Relaxed point defects in LaPtIn (P-62m)

Each is one defect in a periodic cell, named by the atoms that it adds and removes. Nearby atoms may have rearranged, and its site needn't be the most stable one. Unless it was free, the lattice is the bulk crystal's, which may come from another functional.

One interstitial H atom (HIn6La6Pt6), relaxed in r2SCAN with the lattice free:
19
Lattice="3.8746 6.711 0 3.8746 -6.711 0 0 0 -8.3674" pbc="T T T"
La 2.352 -3.937 -8.351
La 6.109 -2.706 -8.351
La 3.165 -0.068 -8.351
Pt 0.001 0 -8.351
H 3.875 2.237 -8.351
In 5.845 0.012 -6.253
In 0.963 1.643 -6.253
Pt 3.875 2.237 -6.334
In 4.817 5.056 -6.253
Pt 3.875 -2.237 -6.23
Pt 0.001 0 -4.167
La 3.199 0.058 -4.167
La 6.101 2.741 -4.167
La 2.326 3.912 -4.167
Pt 3.875 -2.237 -2.104
In 5.845 0.012 -2.081
In 0.963 1.643 -2.081
In 4.817 5.056 -2.081
Pt 3.875 2.237 -2
